Relaxed structures: Fm-3m TiN(100) on R-3m CuCrO2(01-12)

4 cells of TiN(100) on 1 of CuCrO2(01-12), with [01-1] along [2-1-10]; the film is strained by +0.0% and −2.0% in the plane and +0.5% along its normal. The learned potential PET-MAD placed the film on the substrate, for up to three pairs of terminations. DFT then relaxed up to 6 Å on each side of the interface, with the rest of the substrate held and the rest of the film rigid, and the same atoms of each slab alone.

The interface (16 Cr, 16 Cu, 24 N, 32 O and 24 Ti atoms), relaxed in r2SCAN+rVV10:
112
Lattice="5.8661 0 0 2.9191 5.9867 0 0 0 44.8" pbc="T T F"
O 1.264 2.547 7.022
O 4.199 2.547 7.022
Cu 1.269 0.777 7.593
Cu 4.211 0.777 7.593
Cr 2.732 3.567 7.61
Cr 5.665 3.57 7.61
O 4.198 4.933 7.978
O 7.133 4.933 7.978
O 2.732 3.312 9.531
O 5.666 3.313 9.53
Cu 2.743 1.535 10.031
Cu 5.672 1.534 10.027
Cr 4.198 4.548 9.97
Cr 7.131 4.548 9.97
O 5.664 5.744 10.509
O 8.598 5.744 10.508
O 4.196 4.05 11.912
O 7.129 4.05 11.912
Cu 1.27 2.288 12.44
Cu 4.204 2.288 12.44
Cr 2.73 5.281 12.44
Cr 5.663 5.281 12.44
O 1.278 0.525 12.967
O 4.211 0.525 12.967
O 2.766 4.79 14.364
O 5.699 4.79 14.364
Cr 1.314 0.034 14.891
Cr 4.247 0.034 14.891
Cu 2.774 3.027 14.891
Cu 5.707 3.027 14.891
O 2.781 1.265 15.419
O 5.714 1.265 15.419
O 4.269 5.529 16.816
O 7.202 5.529 16.816
Cr 2.817 0.774 17.343
Cr 5.75 0.774 17.343
Cu 4.276 3.767 17.343
Cu 7.209 3.767 17.343
O 1.351 2.005 17.87
O 4.284 2.005 17.87
O 2.853 0.282 19.267
O 5.786 0.282 19.267
Cr 1.387 1.514 19.794
Cr 4.32 1.514 19.794
Cu 2.846 4.507 19.794
Cu 5.779 4.507 19.794
O 2.85 2.743 20.332
O 5.783 2.743 20.332
O 1.401 1.025 21.718
O 4.334 1.025 21.718
Cu 4.326 5.24 22.245
Cu 7.259 5.24 22.245
Cr 2.865 2.257 22.261
Cr 5.798 2.257 22.261
O 4.33 3.47 22.785
O 7.263 3.47 22.785
O 2.878 1.797 24.222
O 5.811 1.797 24.222
Cu 5.801 5.978 24.428
Cu 8.734 5.978 24.428
Cr 4.342 3.038 24.744
Cr 7.275 3.038 24.744
O 2.873 4.27 25.05
O 5.806 4.27 25.05
N 1.399 2.751 26.884
N 4.332 2.751 26.884
Ti 2.86 4.328 27.087
Ti 5.793 4.328 27.087
N 4.324 5.792 27.056
N 7.257 5.792 27.056
Ti 2.868 1.249 27.162
Ti 5.801 1.249 27.162
N 2.865 1.29 29.145
N 5.798 1.29 29.145
Ti 1.395 2.801 29.16
Ti 4.328 2.801 29.16
N 2.858 4.281 29.155
N 5.79 4.281 29.155
Ti 4.321 5.764 29.19
Ti 7.254 5.764 29.19
Ti 2.862 1.29 31.236
Ti 5.795 1.29 31.236
Ti 2.856 4.276 31.241
Ti 5.79 4.276 31.241
N 1.393 2.783 31.285
N 4.326 2.783 31.285
N 4.319 5.776 31.307
N 7.252 5.776 31.307
N 2.864 1.286 33.378
N 5.797 1.286 33.378
Ti 1.392 2.784 33.409
Ti 4.325 2.784 33.409
N 2.857 4.279 33.378
N 5.79 4.279 33.378
Ti 4.318 5.777 33.409
Ti 7.251 5.777 33.409
Ti 2.862 1.285 35.495
Ti 5.795 1.285 35.495
N 1.394 2.782 35.516
N 4.327 2.782 35.516
Ti 2.855 4.278 35.495
Ti 5.788 4.278 35.495
N 4.32 5.775 35.516
N 7.253 5.775 35.516
Ti 1.394 2.781 37.506
Ti 4.327 2.781 37.506
Ti 4.32 5.775 37.506
Ti 7.253 5.775 37.506
N 2.865 1.287 37.699
N 5.798 1.287 37.699
N 2.858 4.28 37.699
N 5.791 4.28 37.699

The slab of R-3m CuCrO2(01-12) alone (16 Cr, 16 Cu and 32 O atoms), relaxed in r2SCAN+rVV10:
64
Lattice="5.8661 0 0 2.9191 5.9867 0 0 0 32" pbc="T T F"
O 1.264 2.547 6.903
O 4.199 2.547 6.903
Cu 1.269 0.777 7.474
Cu 4.211 0.777 7.475
Cr 2.732 3.567 7.492
Cr 5.665 3.57 7.491
O 4.198 4.933 7.86
O 7.133 4.933 7.86
O 2.732 3.312 9.413
O 5.666 3.313 9.412
Cu 2.743 1.535 9.913
Cu 5.672 1.534 9.909
Cr 4.198 4.548 9.851
Cr 7.131 4.548 9.851
O 5.664 5.744 10.39
O 8.598 5.744 10.39
O 4.196 4.05 11.794
O 7.129 4.05 11.794
Cu 1.27 2.288 12.321
Cu 4.204 2.288 12.321
Cr 2.73 5.281 12.321
Cr 5.663 5.281 12.321
O 1.278 0.525 12.849
O 4.211 0.525 12.849
O 2.766 4.79 14.245
O 5.699 4.79 14.245
Cr 1.314 0.034 14.773
Cr 4.247 0.034 14.773
Cu 2.774 3.027 14.773
Cu 5.707 3.027 14.773
O 2.781 1.265 15.3
O 5.714 1.265 15.3
O 4.269 5.529 16.697
O 7.202 5.529 16.697
Cr 2.817 0.774 17.224
Cr 5.75 0.774 17.224
Cu 4.276 3.767 17.224
Cu 7.209 3.767 17.224
O 1.351 2.005 17.752
O 4.284 2.005 17.752
O 2.853 0.282 19.149
O 5.786 0.282 19.149
Cr 1.387 1.514 19.676
Cr 4.32 1.514 19.676
Cu 2.846 4.507 19.676
Cu 5.779 4.507 19.676
O 2.85 2.741 20.207
O 5.783 2.741 20.207
O 1.4 1.037 21.599
O 4.333 1.037 21.599
Cr 2.863 2.251 22.134
Cr 5.796 2.252 22.134
Cu 4.32 5.27 22.133
Cu 7.253 5.27 22.133
O 4.325 3.492 22.609
O 7.258 3.492 22.609
O 2.884 1.851 24.091
O 5.817 1.85 24.091
Cu 2.889 0.042 24.464
Cu 5.822 0.041 24.464
Cr 4.354 3.181 24.498
Cr 7.287 3.181 24.498
O 2.886 4.292 25.014
O 5.819 4.293 25.014

The strained slab of Fm-3m TiN(100) alone (24 N and 24 Ti atoms), relaxed in r2SCAN+rVV10:
48
Lattice="5.8661 0 0 2.9191 5.9867 0 0 0 24" pbc="T T F"
N 1.383 2.773 6.655
N 4.316 2.773 6.655
N 4.309 5.766 6.655
N 7.242 5.766 6.655
Ti 2.853 1.276 6.837
Ti 5.786 1.276 6.837
Ti 2.846 4.269 6.837
Ti 5.779 4.269 6.837
N 2.853 1.276 8.814
N 5.786 1.276 8.814
N 2.846 4.269 8.814
N 5.779 4.269 8.814
Ti 1.383 2.773 8.858
Ti 4.316 2.773 8.858
Ti 4.309 5.766 8.858
Ti 7.242 5.766 8.858
Ti 2.854 1.276 10.909
Ti 5.787 1.276 10.909
Ti 2.847 4.269 10.909
Ti 5.78 4.269 10.909
N 1.384 2.773 10.972
N 4.317 2.773 10.972
N 4.31 5.766 10.972
N 7.243 5.766 10.972
N 2.854 1.276 13.048
N 5.787 1.276 13.048
N 2.847 4.269 13.048
N 5.781 4.269 13.048
Ti 1.383 2.774 13.079
Ti 4.316 2.774 13.079
Ti 4.309 5.767 13.079
Ti 7.242 5.767 13.079
Ti 2.853 1.275 15.165
Ti 5.786 1.275 15.165
N 1.385 2.772 15.185
N 4.317 2.772 15.185
Ti 2.846 4.269 15.165
Ti 5.779 4.269 15.165
N 4.311 5.765 15.185
N 7.244 5.765 15.185
Ti 1.385 2.771 17.176
Ti 4.318 2.771 17.176
Ti 4.311 5.765 17.176
Ti 7.244 5.765 17.176
N 2.856 1.277 17.369
N 5.789 1.277 17.369
N 2.849 4.27 17.369
N 5.782 4.27 17.369
